Relaxed point defects in Zn2SnGeAs4 (I-4)

Each is one defect in a periodic cell, named by the atoms that it adds and removes. Nearby atoms may have rearranged, and its site needn't be the most stable one. Unless it was free, the lattice is the bulk crystal's, which may come from another functional.

Al in place of one Zn atom (AlAs24Ge6Sn6Zn11, charge -1), relaxed in HSE06:
48
Lattice="2.8841 -8.6522 -5.7471 2.8841 8.6522 -5.7471 8.6522 -2.8841 5.7471" pbc="T T T"
Zn 5.746 -2.862 -8.704
Ge 8.6 -0.09 -8.563
As 7.292 -4.214 -7.282
As 4.264 4.181 -7.338
As 4.297 -1.463 -7.238
As 7.314 1.599 -7.186
As 10.186 -1.545 -7.145
Zn 2.911 -2.865 -5.772
Sn 5.791 0.088 -5.757
Sn 5.715 5.718 -5.847
Sn 5.813 -5.74 -5.744
Zn 8.729 -2.896 -5.738
Zn 2.904 2.887 -5.746
Zn 8.662 2.933 -5.68
As 4.169 7.224 -4.462
As 4.311 -4.213 -4.271
As 7.276 -1.491 -4.297
As 10.125 1.518 -4.272
As 7.206 4.308 -4.253
As 7.217 -7.275 -4.242
As 10.044 -4.271 -4.18
As 13.169 -1.556 -4.179
As 4.266 1.53 -4.22
Zn 3.022 -5.764 -2.865
Zn 8.613 -5.803 -2.861
Ge 11.575 -2.893 -2.863
Ge 5.795 -2.844 -2.893
Zn 2.884 -0.025 -2.88
Zn 8.68 0.028 -2.917
Ge 5.759 2.926 -2.875
As 10.053 4.375 -1.608
As 10.181 -7.167 -1.488
As 7.12 -4.353 -1.502
As 4.41 -1.401 -1.5
As 10.2 -1.38 -1.523
As 1.348 1.417 -1.51
As 7.132 1.412 -1.533
Al 11.451 5.714 -0.111
Sn 8.672 -2.875 -0.035
Zn 5.736 0.065 -0.002
Sn 8.607 2.906 0.005
Sn 8.766 -8.713 0.051
As 7.159 -1.354 1.437
As 10.152 -4.399 1.463
As 10.114 1.362 1.465
Zn 5.729 -2.825 2.82
Ge 8.614 0.005 2.845
Ge 8.699 -5.777 2.896

Sb in place of one Ge atom (As24Ge5SbSn6Zn12, charge -1), relaxed in r2SCAN:
48
Lattice="2.8841 -8.6522 -5.7471 2.8841 8.6522 -5.7471 8.6522 -2.8841 5.7471" pbc="T T T"
Zn 5.737 -2.83 -8.652
Zn 5.723 2.852 -8.576
As 4.252 -1.548 -7.252
As 7.289 1.473 -7.25
As 9.988 -1.526 -7.243
As 4.208 4.275 -7.248
As 7.036 -4.067 -7.092
Sn 5.778 -0.054 -5.755
Sn 11.54 -0.024 -5.763
Sn 5.699 -5.725 -5.675
Zn 2.893 -2.893 -5.712
Zn 8.617 -2.887 -5.696
As 7.393 4.369 -4.449
As 7.278 -7.28 -4.261
As 10.086 -4.279 -4.312
As 13.039 -1.539 -4.259
As 4.25 1.482 -4.334
As 10.031 1.519 -4.299
As 4.273 7.285 -4.275
As 4.2 -4.252 -4.151
As 7.274 -1.513 -4.207
Ge 5.772 -8.658 -2.885
Zn 8.717 -5.767 -2.922
Zn 8.752 -0.055 -2.924
Zn 2.891 0.027 -2.907
Ge 5.768 -2.877 -2.849
Ge 11.552 -2.918 -2.848
Zn 8.642 5.73 -2.839
Sb 5.872 2.918 -2.716
As 10.192 -7.155 -1.488
As 7.197 -4.383 -1.55
As 10.178 -1.405 -1.525
As 4.419 -1.325 -1.523
As 1.382 1.374 -1.468
As 10.153 4.329 -1.479
As 7.364 1.032 -1.337
Zn 5.819 -5.761 -0.096
Sn 2.891 -2.845 -0.071
Sn 8.637 -2.853 0.006
Zn 11.51 -0.022 -0.026
Sn 8.706 2.754 0.029
Zn 11.522 5.754 -0.013
Zn 5.786 -0.095 0.102
As 10.145 -4.392 1.485
As 7.166 -1.411 1.607
As 10.231 1.325 1.553
Ge 8.637 -5.768 2.85
Ge 8.69 -0.005 2.91

Sb in place of one Ge atom (As24Ge5SbSn6Zn12, atomic moments summing to 0.6 μB), relaxed in r2SCAN:
48
Lattice="2.8841 -8.6522 -5.7471 2.8841 8.6522 -5.7471 8.6522 -2.8841 5.7471" pbc="T T T"
Zn 5.752 -2.848 -8.629
Zn 5.743 2.873 -8.602
As 4.226 -1.529 -7.265
As 7.284 1.488 -7.252
As 4.228 4.276 -7.253
As 10.011 -1.51 -7.243
As 7.146 -4.115 -7.101
Sn 5.765 -0.05 -5.784
Sn 5.72 -5.756 -5.694
Zn 8.668 -2.852 -5.69
As 4.158 1.422 -4.388
As 7.391 4.371 -4.405
As 7.271 -7.287 -4.252
As 10.059 -4.26 -4.269
As 13.042 -1.529 -4.255
As 10.018 1.514 -4.277
As 4.268 7.292 -4.257
As 4.219 -4.244 -4.21
As 7.257 -1.507 -4.23
Ge 5.771 -8.654 -2.873
Zn 8.675 -5.765 -2.9
Ge 5.757 -2.88 -2.872
Ge 11.543 -2.895 -2.872
Zn 2.846 -0.016 -2.897
Zn 8.686 -0.031 -2.898
Ge 11.515 2.877 -2.889
Sb 5.782 2.886 -2.843
As 10.176 -7.15 -1.503
As 7.159 -4.378 -1.538
As 10.162 -1.404 -1.534
As 4.413 -1.339 -1.531
As 1.371 1.38 -1.487
As 10.173 4.369 -1.493
As 7.286 1.208 -1.355
Zn 5.809 -5.775 -0.066
Sn 2.881 -2.835 -0.054
Zn 11.491 0.004 -0.059
Sn 8.657 -8.659 -0.004
Zn 11.53 -5.777 0.007
Sn 8.644 -2.878 -0.003
Sn 8.715 2.852 0.047
Zn 11.534 5.765 -0.001
Zn 5.76 -0.052 0.061
As 10.132 -4.421 1.48
As 7.174 -1.374 1.538
As 10.216 1.342 1.531
Zn 5.79 -2.874 2.894
Ge 8.677 0.006 2.891

Sb in place of one Ge atom (As64Ge15SbSn16Zn32, charge +1), relaxed in r2SCAN:
128
Lattice="0 -11.5363 -11.4942 -11.5363 0 -11.4942 11.5363 0 -11.4942" pbc="T T T"
As 1.522 -10.039 -30.251
As -1.594 -10.093 -27.338
As 1.596 -7.212 -27.339
As 4.269 -10.012 -27.24
Zn -8.652 -11.534 -25.857
Sb -0.001 -8.649 -25.852
As -4.407 -10.153 -24.488
As 7.136 -10.154 -24.484
As 4.412 -7.149 -24.486
As 1.368 -4.384 -24.48
As 1.462 -10.243 -24.385
As -1.461 -7.056 -24.382
Sn -2.933 -8.671 -22.934
Sn 2.936 -8.631 -22.934
Zn 0.034 -5.735 -22.949
As -7.142 -10.177 -21.496
As -1.376 -10.174 -21.474
As 4.419 -10.191 -21.469
As 10.161 -10.178 -21.499
As -4.417 -7.112 -21.469
As 1.38 -7.128 -21.472
As 7.143 -7.125 -21.496
As -1.385 -4.402 -21.479
As 4.397 -4.408 -21.489
As 1.377 -1.359 -21.496
Ge 2.887 -11.535 -20.104
Zn -5.773 -8.663 -20.104
Zn 0.002 -8.652 -20.091
Zn 5.777 -8.642 -20.104
Ge -2.885 -5.769 -20.104
Ge 2.892 -5.761 -20.106
Zn -5.767 -2.885 -20.11
Zn 0.013 -2.888 -20.115
As 10.018 -7.265 -18.756
As -1.528 -1.52 -18.754
As -4.245 -10.033 -18.732
As 1.524 -10.035 -18.728
As 7.286 -10.045 -18.742
As -7.283 -7.259 -18.743
As -1.52 -7.267 -18.729
As 4.25 -7.269 -18.732
As -4.249 -4.265 -18.734
As 1.522 -4.266 -18.732
As 7.294 -4.263 -18.737
As 4.249 -1.503 -18.737
Zn -8.617 -8.687 -17.287
Zn 8.618 -8.617 -17.286
Sn 0.025 -0.044 -17.284
Sn -0.001 -11.534 -17.232
Sn 5.762 -11.535 -17.234
Zn -2.881 -8.652 -17.242
Zn 2.883 -8.646 -17.242
Sn -5.763 -5.767 -17.234
Sn 0.003 -5.766 -17.232
Sn 5.767 -5.758 -17.243
Zn -2.883 -2.891 -17.246
Zn 2.891 -2.887 -17.247
As -7.271 -4.232 -15.75
As -4.266 -1.534 -15.751
As -1.507 -10.008 -15.741
As 4.257 -10.007 -15.743
As -4.256 -7.294 -15.743
As 1.508 -7.292 -15.741
As 7.27 -7.29 -15.746
As -1.509 -4.242 -15.742
As 4.26 -4.244 -15.741
As 10.028 -4.235 -15.74
As 1.51 -1.532 -15.742
As 7.28 -1.523 -15.741
Zn -2.879 -11.534 -14.363
Ge -5.76 -8.654 -14.369
Ge 0.002 -8.652 -14.367
Ge 5.762 -8.649 -14.369
Zn -2.881 -5.769 -14.362
Zn 2.882 -5.769 -14.363
Zn 8.611 -5.733 -14.388
Ge -11.531 -2.88 -14.365
Ge -5.767 -2.885 -14.367
Ge -0.003 -2.888 -14.366
Ge 5.769 -2.883 -14.375
Zn 2.924 -0.031 -14.391
Zn -8.622 -5.734 -14.345
Zn -2.914 -0.037 -14.345
As 1.365 -10.153 -12.991
As -1.361 -7.15 -12.992
As 4.404 -7.149 -12.989
As -4.402 -4.385 -12.992
As 1.362 -4.385 -12.991
As 7.121 -4.373 -12.98
As -7.13 -1.381 -12.993
As -1.364 -1.383 -12.987
As 4.417 -1.39 -12.983
As 10.178 -1.381 -12.99
Zn 0.005 -11.534 -11.503
Sn 2.884 -8.653 -11.494
Sn -2.882 -8.648 -11.495
Zn -5.763 -5.759 -11.499
Zn -0.003 -5.766 -11.503
Zn 5.76 -5.765 -11.5
Sn -8.641 -2.881 -11.488
Sn -2.891 -2.883 -11.488
Sn 2.884 -2.888 -11.493
Sn 8.657 -2.877 -11.492
Zn -5.771 -0.003 -11.5
Zn -0.028 -0.031 -11.458
Zn 5.78 -0.001 -11.5
As 1.375 -7.123 -10.004
As -1.376 -4.407 -10.002
As 4.392 -4.406 -9.997
As -4.395 -1.354 -9.996
As 1.387 -1.364 -9.986
As 7.144 -1.361 -9.995
Zn 0.001 -8.652 -8.635
Ge -2.891 -5.761 -8.633
Ge 2.882 -5.768 -8.631
Zn -5.764 -2.883 -8.616
Zn -0.009 -2.88 -8.623
Ge -8.643 -0.007 -8.633
Ge -2.889 -0.006 -8.612
Ge 8.655 0 -8.63
As 1.53 -4.248 -7.26
As -1.517 -1.5 -7.239
As 4.25 -1.503 -7.24
Sn -0.022 -5.723 -5.788
Zn -2.885 -2.878 -5.753
Zn 2.883 -2.876 -5.751
Sn -5.762 -0.006 -5.749
As 1.51 -1.524 -4.247

Sb in place of one Ge atom (As24Ge5SbSn6Zn12, charge +1), relaxed in HSE06:
48
Lattice="2.8841 -8.6522 -5.7471 2.8841 8.6522 -5.7471 8.6522 -2.8841 5.7471" pbc="T T T"
Zn 5.772 -0.002 -11.486
Zn 5.752 -2.868 -8.644
Ge 8.653 -0.004 -8.611
Zn 5.758 2.876 -8.632
As 4.229 -1.513 -7.261
As 7.289 1.49 -7.258
As 4.239 4.275 -7.269
As 10.014 -1.495 -7.249
As 7.226 -4.199 -7.147
Sn 5.785 -0.042 -5.8
Sn 5.727 -5.792 -5.715
Zn 2.882 -2.892 -5.741
Zn 8.699 -2.857 -5.697
As 13.021 -1.527 -4.259
As 4.212 1.442 -4.346
As 10.054 1.508 -4.256
As 7.331 4.323 -4.348
As 7.249 -7.288 -4.238
As 10.064 -4.254 -4.233
As 4.271 -4.243 -4.238
As 7.243 -1.521 -4.247
As 4.29 7.287 -4.249
Zn 8.658 -5.773 -2.87
Ge 5.764 -2.886 -2.867
Ge 11.546 -2.88 -2.867
Zn 2.847 -0.034 -2.871
Zn 8.684 -0.031 -2.899
Sb 5.769 2.885 -2.867
Ge 11.525 2.883 -2.879
As 10.176 -7.16 -1.495
As 7.132 -4.373 -1.512
As 4.416 -1.375 -1.514
As 10.177 -1.408 -1.503
As 1.358 1.386 -1.505
As 10.184 4.376 -1.502
As 7.206 1.312 -1.412
Sn 2.857 -2.849 -0.052
Sn 8.655 -8.658 -0.009
Zn 5.803 -5.806 -0.03
Sn 8.647 -2.888 -0.008
Zn 11.511 0.027 -0.035
Sn 8.692 2.908 0.031
Zn 5.737 -0.028 0.05
As 10.123 -4.42 1.482
As 7.191 -1.362 1.503
As 10.152 1.35 1.506
Zn 5.794 -2.858 2.893
Ge 8.655 0.008 2.891

Sb in place of one Ge atom (As24Ge5SbSn6Zn12, atomic moments summing to 0.6 μB), relaxed in HSE06:
48
Lattice="2.8841 -8.6522 -5.7471 2.8841 8.6522 -5.7471 8.6522 -2.8841 5.7471" pbc="T T T"
Zn 5.755 -2.857 -8.632
Zn 5.741 2.872 -8.604
As 4.228 -1.517 -7.271
As 7.284 1.477 -7.25
As 4.228 4.294 -7.256
As 10.006 -1.492 -7.246
As 7.162 -4.143 -7.113
Sn 5.762 -0.046 -5.79
Sn 5.719 -5.755 -5.698
Zn 2.88 -2.891 -5.738
Zn 8.669 -2.855 -5.691
As 4.191 1.435 -4.377
As 7.358 4.362 -4.391
As 7.25 -7.284 -4.253
As 10.081 -4.26 -4.266
As 13.022 -1.529 -4.259
As 10.039 1.513 -4.273
As 4.287 7.291 -4.256
As 4.239 -4.244 -4.207
As 7.233 -1.509 -4.237
Ge 5.768 -8.65 -2.874
Zn 8.676 -5.768 -2.899
Ge 5.757 -2.879 -2.867
Ge 11.544 -2.892 -2.869
Zn 2.853 -0.012 -2.901
Zn 8.683 -0.034 -2.903
Ge 11.517 2.881 -2.89
Sb 5.786 2.886 -2.841
As 10.176 -7.167 -1.499
As 7.155 -4.367 -1.538
As 4.415 -1.35 -1.527
As 10.163 -1.416 -1.531
As 1.371 1.394 -1.491
As 10.172 4.352 -1.492
As 7.278 1.229 -1.366
Zn 5.805 -5.774 -0.055
Sn 2.878 -2.834 -0.054
Zn 11.5 0.005 -0.053
Sn 8.653 -8.659 -0.006
Sn 8.643 -2.876 -0.008
Sn 8.712 2.85 0.045
Zn 11.536 5.765 -0.002
Zn 5.765 -0.049 0.065
As 10.116 -4.415 1.478
As 7.193 -1.379 1.539
As 10.196 1.337 1.53
Zn 5.786 -2.875 2.897
Ge 8.673 0.006 2.893

Sb in place of one Ge atom (As24Ge5SbSn6Zn12, charge -1), relaxed in HSE06:
48
Lattice="2.8841 -8.6522 -5.7471 2.8841 8.6522 -5.7471 8.6522 -2.8841 5.7471" pbc="T T T"
Zn 5.742 -2.836 -8.639
Zn 5.718 2.854 -8.57
As 4.25 -1.529 -7.249
As 9.985 -1.515 -7.244
As 7.288 1.459 -7.248
As 4.207 4.294 -7.245
As 7.051 -4.097 -7.091
Sn 5.77 -0.042 -5.752
Sn 11.537 -0.027 -5.765
Sn 5.689 -5.723 -5.678
Zn 2.893 -2.897 -5.712
Zn 8.618 -2.891 -5.692
As 7.375 4.364 -4.454
As 7.248 -7.28 -4.264
As 10.115 -4.28 -4.31
As 13.019 -1.544 -4.256
As 4.285 1.502 -4.313
As 10.049 1.516 -4.296
As 4.292 7.281 -4.273
As 7.247 -1.514 -4.213
As 4.216 -4.252 -4.145
Ge 5.769 -8.659 -2.883
Zn 8.714 -5.769 -2.934
Zn 8.746 -0.063 -2.921
Zn 2.892 0.034 -2.915
Ge 5.765 -2.875 -2.846
Ge 11.554 -2.92 -2.848
Zn 8.642 5.729 -2.849
Sb 5.884 2.931 -2.718
As 7.201 -4.369 -1.558
As 10.184 -7.168 -1.49
As 10.189 -1.421 -1.523
As 4.418 -1.331 -1.528
As 1.378 1.385 -1.47
As 10.148 4.31 -1.483
As 7.348 1.054 -1.348
Zn 5.825 -5.759 -0.095
Sn 2.894 -2.842 -0.076
Sn 8.638 -2.854 -0.001
Zn 11.523 -0.022 -0.015
Sn 8.704 2.748 0.024
Zn 11.52 5.746 -0.013
Zn 5.786 -0.09 0.104
As 10.126 -4.392 1.484
As 7.189 -1.411 1.605
As 10.216 1.324 1.558
Ge 8.638 -5.769 2.85
Ge 8.688 -0.003 2.914

Si in place of one Zn atom (As24Ge6SiSn6Zn11, charge +2), relaxed in r2SCAN:
48
Lattice="2.8841 -8.6522 -5.7471 2.8841 8.6522 -5.7471 8.6522 -2.8841 5.7471" pbc="T T T"
Zn 5.7 -2.91 -8.618
As 7.269 -4.269 -7.272
As 9.958 -1.503 -7.279
As 4.252 4.238 -7.254
As 4.247 -1.518 -7.233
As 7.271 1.517 -7.212
Zn 8.615 -2.887 -5.759
Sn 5.782 -5.743 -5.699
Zn 2.884 -2.9 -5.746
Sn 5.752 -0.007 -5.722
Zn 2.895 2.857 -5.749
As 7.288 -7.292 -4.26
As 10.014 -4.239 -4.268
As 7.277 -1.522 -4.255
As 13.062 -1.531 -4.298
As 4.219 7.292 -4.293
As 4.267 -4.226 -4.246
As 4.252 1.523 -4.229
As 10.04 1.534 -4.235
As 7.271 4.253 -4.231
Ge 5.741 -8.586 -2.879
Zn 2.941 -5.759 -2.871
Zn 8.642 -5.754 -2.881
Ge 5.789 -2.88 -2.868
Ge 11.539 -2.941 -2.875
Zn 2.898 -0.052 -2.882
Zn 8.665 -0.013 -2.89
Ge 5.767 2.88 -2.864
As 10.172 -7.136 -1.514
As 7.137 -4.389 -1.501
As 4.436 -1.37 -1.503
As 10.212 -1.379 -1.537
As 1.354 1.35 -1.465
As 7.16 1.387 -1.515
As 10.178 4.401 -1.463
Sn 8.613 -8.624 -0.065
Sn 2.921 -2.9 -0.052
Zn 5.78 -5.748 0.011
Sn 8.679 -2.886 -0.034
Zn 5.791 0.014 -0.01
Si 11.528 5.766 -0.008
Sn 8.633 2.847 0.065
As 10.171 -4.403 1.474
As 7.154 -1.38 1.458
As 10.16 1.302 1.507
Ge 8.71 -5.766 2.869
Zn 5.754 -2.828 2.853
Ge 8.593 -0.02 2.872

Si in place of one Zn atom (As24Ge6SiSn6Zn11), relaxed in r2SCAN:
48
Lattice="2.8841 -8.6522 -5.7471 2.8841 8.6522 -5.7471 8.6522 -2.8841 5.7471" pbc="T T T"
Zn 5.778 -2.874 -8.62
Ge 8.779 -0.141 -8.561
Si 5.788 2.894 -8.45
As 7.3 1.438 -7.381
As 4.208 4.276 -7.381
As 7.268 -4.265 -7.204
As 10.177 -1.644 -7.189
As 4.243 -1.536 -7.191
Sn 5.756 0.03 -5.759
Zn 2.921 2.883 -5.773
Zn 8.586 2.859 -5.818
Sn 5.761 5.713 -5.802
Zn 2.941 -8.631 -5.71
Sn 5.766 -5.848 -5.724
Zn 8.688 -2.914 -5.724
As 7.255 -1.53 -4.288
As 9.996 1.542 -4.308
As 7.256 4.223 -4.282
As 4.316 7.246 -4.269
As 7.307 -7.328 -4.248
As 4.196 -4.33 -4.211
As 10.049 -4.235 -4.184
As 13.147 -1.451 -4.154
As 4.258 1.528 -4.244
Zn 8.642 -5.777 -2.867
Ge 5.749 -2.883 -2.857
Zn 2.873 -0.024 -2.917
Zn 8.652 0.013 -2.92
Ge 5.758 2.899 -2.859
Ge 11.564 -2.876 -2.8
Ge 11.377 2.999 -2.798
As 10.183 -7.166 -1.522
As 7.115 -4.391 -1.508
As 4.391 -1.376 -1.508
As 10.17 -1.356 -1.508
As 1.366 1.368 -1.536
As 7.153 1.4 -1.52
As 10.039 4.575 -1.445
Sn 8.69 -8.637 0.03
Zn 11.447 -5.789 0.041
Sn 8.655 -2.88 -0.025
Zn 5.783 0.023 -0.042
Sn 8.633 2.936 0.004
As 7.163 -1.342 1.443
As 10.084 -4.406 1.505
As 10.184 1.395 1.451
Zn 5.771 -2.876 2.754
Ge 8.677 0.008 2.835

Si in place of one Zn atom (As24Ge6SiSn6Zn11, charge -2), loosely relaxed in r2SCAN:
48
Lattice="2.8841 -8.6522 -5.7471 2.8841 8.6522 -5.7471 8.6522 -2.8841 5.7471" pbc="T T T"
As 5.373 0.895 -9.581
Zn 5.575 -2.839 -8.619
Ge 8.658 -0.03 -8.616
As 7.192 -4.237 -7.328
As 4.084 -1.414 -7.32
As 4.234 4.246 -7.272
As 9.971 -1.491 -7.175
As 7.342 1.529 -7.214
Zn 8.596 -2.938 -5.784
Sn 5.728 -0.024 -5.835
Sn 5.746 -5.765 -5.733
Sn 5.804 5.72 -5.743
Sn 11.711 -0.457 -5.386
As 4.297 -4.123 -4.31
As 7.297 -1.457 -4.296
As 4.247 1.528 -4.321
As 10.128 1.484 -4.289
As 7.322 4.182 -4.269
As 4.189 7.292 -4.319
As 7.261 -7.281 -4.249
As 9.923 -4.261 -4.208
Ge 11.519 -2.611 -3.114
Zn 2.937 -0.066 -2.986
Zn 3.049 -5.593 -2.864
Ge 5.833 -2.828 -2.904
Zn 8.659 0.091 -2.892
Ge 5.723 2.903 -2.907
Zn 8.671 -5.83 -2.801
Zn 8.51 5.804 -2.819
As 1.397 1.37 -1.621
As 7.137 -4.361 -1.493
As 4.413 -1.392 -1.525
As 10.051 -1.382 -1.501
As 7.108 1.43 -1.528
As 10.17 4.45 -1.486
As 10.051 -7.282 -1.376
Zn 11.471 -5.759 -0.112
Si 0.132 0.027 -0.087
Zn 11.447 -0.017 -0.062
Zn 5.87 -5.81 0.023
Sn 8.579 -2.808 0.05
Zn 5.739 0.041 -0.033
Sn 8.563 2.943 0.058
As 10.121 -4.411 1.446
As 7.003 -1.35 1.54
As 10.088 1.348 1.465
Ge 8.652 -5.756 2.861
Ge 8.516 0.046 2.871

Si in place of one Zn atom (As24Ge6SiSn6Zn11, charge -4), loosely relaxed in r2SCAN:
48
Lattice="2.8841 -8.6522 -5.7471 2.8841 8.6522 -5.7471 8.6522 -2.8841 5.7471" pbc="T T T"
Zn 5.661 -2.957 -8.846
Ge 8.597 0.069 -8.597
As 7.224 -4.311 -7.369
As 4.211 -1.534 -7.367
As 4.278 4.214 -7.359
As 9.886 -1.443 -7.233
As 7.298 1.561 -7.185
As 12.791 -2.989 -6.135
Sn 5.838 -5.894 -5.787
Zn 8.594 -2.974 -5.775
Sn 5.732 -0.046 -5.829
Sn 5.812 5.608 -5.73
Sn 11.37 0.095 -5.638
Zn 8.696 2.84 -5.603
As 10.054 -4.368 -4.389
As 4.262 1.529 -4.378
As 4.346 -4.3 -4.335
As 7.24 -1.566 -4.299
As 4.305 7.24 -4.33
As 7.335 -7.328 -4.206
As 12.942 -1.437 -4.172
As 10.055 1.596 -4.059
As 7.39 4.242 -4.08
Zn 3.057 -0.112 -3.033
Zn 8.719 -5.771 -2.867
Zn 2.97 -5.735 -2.899
Ge 11.395 -2.901 -2.919
Zn 8.538 0.026 -2.91
Ge 5.773 2.793 -2.89
Ge 5.814 -2.955 -2.85
Zn 8.697 5.835 -2.614
Ge 11.491 3.202 -2.486
As 1.564 1.169 -1.585
As 10.12 -7.244 -1.469
As 7.172 -4.468 -1.455
As 4.426 -1.465 -1.493
As 10.073 -1.392 -1.515
As 7.028 1.32 -1.453
Si 0.571 -0.804 -0.718
Sn 8.867 3.165 -0.565
Zn 11.542 -5.821 -0.07
Zn 11.508 0.05 -0.093
Sn 8.699 -2.948 0.062
Zn 5.782 -0.137 0.07
As 10.005 1.47 1.195
As 10.228 -4.496 1.484
As 7.19 -1.462 1.593
Ge 8.773 0.018 2.874

Si in place of one Zn atom (As24Ge6SiSn6Zn11, charge -3, atomic moments summing to 0.5 μB), relaxed in r2SCAN:
48
Lattice="2.8841 -8.6522 -5.7471 2.8841 8.6522 -5.7471 8.6522 -2.8841 5.7471" pbc="T T T"
Zn 5.684 -2.937 -8.818
As 7.243 -4.302 -7.358
As 4.232 -1.519 -7.376
As 4.256 4.263 -7.292
As 9.877 -1.422 -7.23
As 7.277 1.57 -7.223
As 12.777 -3.117 -6.087
Sn 5.834 -5.858 -5.774
Zn 8.613 -2.975 -5.775
Zn 2.931 -2.932 -5.841
Sn 5.761 -0.047 -5.834
Sn 5.849 5.616 -5.694
Sn 11.35 0.119 -5.647
Zn 8.675 2.849 -5.628
As 10.041 -4.374 -4.366
As 4.304 1.528 -4.374
As 4.32 -4.297 -4.318
As 7.253 -1.574 -4.308
As 4.309 7.262 -4.348
As 7.329 -7.331 -4.224
As 12.924 -1.443 -4.24
As 10.046 1.623 -4.074
As 7.418 4.24 -4.045
Zn 3.056 -0.093 -3.053
Ge 5.711 -8.578 -2.868
Zn 8.698 -5.774 -2.865
Zn 2.906 -5.722 -2.894
Ge 5.806 -2.946 -2.865
Ge 11.407 -2.9 -2.93
Zn 8.553 0.026 -2.937
Ge 5.788 2.798 -2.873
Zn 8.713 5.871 -2.576
As 1.555 1.25 -1.626
As 10.13 -7.229 -1.473
As 7.154 -4.455 -1.464
As 4.409 -1.469 -1.506
As 10.082 -1.385 -1.533
As 7.019 1.271 -1.463
Si 0.588 -0.753 -0.756
Sn 8.815 3.019 -0.411
Zn 11.516 0.003 -0.077
Sn 8.715 -2.955 0.032
Zn 5.756 -0.151 0.053
As 10.047 1.378 1.306
As 10.261 -4.487 1.448
As 7.174 -1.488 1.56
Ge 8.687 -0.016 2.863
Ge 8.654 -5.392 3.217

Si in place of one Zn atom (As24Ge6SiSn6Zn11, charge -1, atomic moments summing to 0.5 μB), loosely relaxed in r2SCAN:
48
Lattice="2.8841 -8.6522 -5.7471 2.8841 8.6522 -5.7471 8.6522 -2.8841 5.7471" pbc="T T T"
Zn 5.698 2.799 -8.732
Zn 5.67 -2.878 -8.568
As 4.247 4.212 -7.292
As 7.257 -4.248 -7.235
As 4.2 -1.458 -7.214
As 10.001 -1.47 -7.218
As 7.255 1.562 -7.246
Sn 5.794 5.689 -5.774
Sn 5.782 -5.787 -5.699
Zn 8.644 -2.873 -5.739
Sn 5.766 0.032 -5.742
Sn 11.601 -0.049 -5.691
Zn 8.668 2.85 -5.718
Zn 2.877 2.917 -5.731
As 13.115 -1.711 -4.374
As 10.063 1.489 -4.255
As 7.31 -7.277 -4.222
As 4.261 -4.249 -4.243
As 10.003 -4.215 -4.205
As 7.267 -1.497 -4.247
As 4.259 1.538 -4.237
As 7.321 4.218 -4.2
As 4.273 7.202 -4.227
Ge 5.77 -2.871 -2.856
Ge 11.531 -2.813 -2.87
Zn 2.872 -0.007 -2.859
Zn 8.639 0.037 -2.862
Ge 5.759 2.906 -2.853
Ge 5.755 -8.606 -2.846
Zn 8.632 -5.743 -2.833
As 10.124 -7.116 -1.473
As 7.112 -4.378 -1.479
As 4.4 -1.386 -1.501
As 10.149 -1.343 -1.472
As 1.358 1.383 -1.474
As 7.138 1.439 -1.471
As 10.185 4.482 -1.511
Si 0.917 -0.879 -0.749
Zn 11.531 -5.776 0.005
Sn 8.637 -2.868 0.008
Zn 5.755 0.018 -0.021
Sn 8.66 2.97 0.036
As 10.152 -4.391 1.486
As 7.111 -1.341 1.474
As 10.129 1.406 1.483
Ge 8.658 -5.755 2.886
Zn 5.716 -2.794 2.869
Ge 8.597 0.05 2.878

Si in place of one Zn atom (As24Ge6SiSn6Zn11, charge +1, atomic moments summing to 0.5 μB), relaxed in r2SCAN:
48
Lattice="2.8841 -8.6522 -5.7471 2.8841 8.6522 -5.7471 8.6522 -2.8841 5.7471" pbc="T T T"
Zn 5.775 -2.89 -8.624
Si 5.769 2.884 -8.543
As 7.266 1.49 -7.321
As 4.253 4.254 -7.319
As 7.273 -4.26 -7.217
As 10.08 -1.559 -7.21
As 4.25 -1.533 -7.217
Zn 2.902 2.857 -5.759
Sn 5.772 -5.833 -5.749
Zn 8.662 -2.895 -5.734
Sn 5.728 0.013 -5.736
As 7.304 -7.303 -4.258
As 7.242 -1.539 -4.278
As 9.994 1.531 -4.296
As 4.293 7.256 -4.262
As 4.208 -4.311 -4.228
As 10.061 -4.222 -4.238
As 13.108 -1.478 -4.2
As 4.248 1.524 -4.229
As 7.271 4.237 -4.229
Ge 5.84 -8.717 -2.873
Zn 8.66 -5.752 -2.891
Zn 2.874 -0.019 -2.884
Zn 8.635 -0.004 -2.906
Ge 5.755 2.887 -2.851
Ge 11.459 2.941 -2.877
Ge 5.751 -2.885 -2.836
Ge 11.545 -2.886 -2.808
As 10.185 -7.155 -1.54
As 7.131 -4.392 -1.506
As 4.4 -1.371 -1.494
As 10.163 -1.364 -1.507
As 1.358 1.374 -1.528
As 7.145 1.387 -1.511
As 10.133 4.459 -1.469
Sn 8.669 -8.615 -0.004
Zn 11.464 -5.786 0.008
Zn 5.722 -5.741 -0.031
Sn 2.918 -2.914 -0.008
Sn 8.648 -2.876 -0.007
Zn 0.06 0.001 0.011
Zn 5.79 0.01 -0.018
Sn 8.651 2.901 -0.003
As 10.129 -4.404 1.488
As 7.145 -1.36 1.476
As 10.182 1.376 1.462
Ge 8.67 -0.001 2.835
Zn 5.78 -2.877 2.861
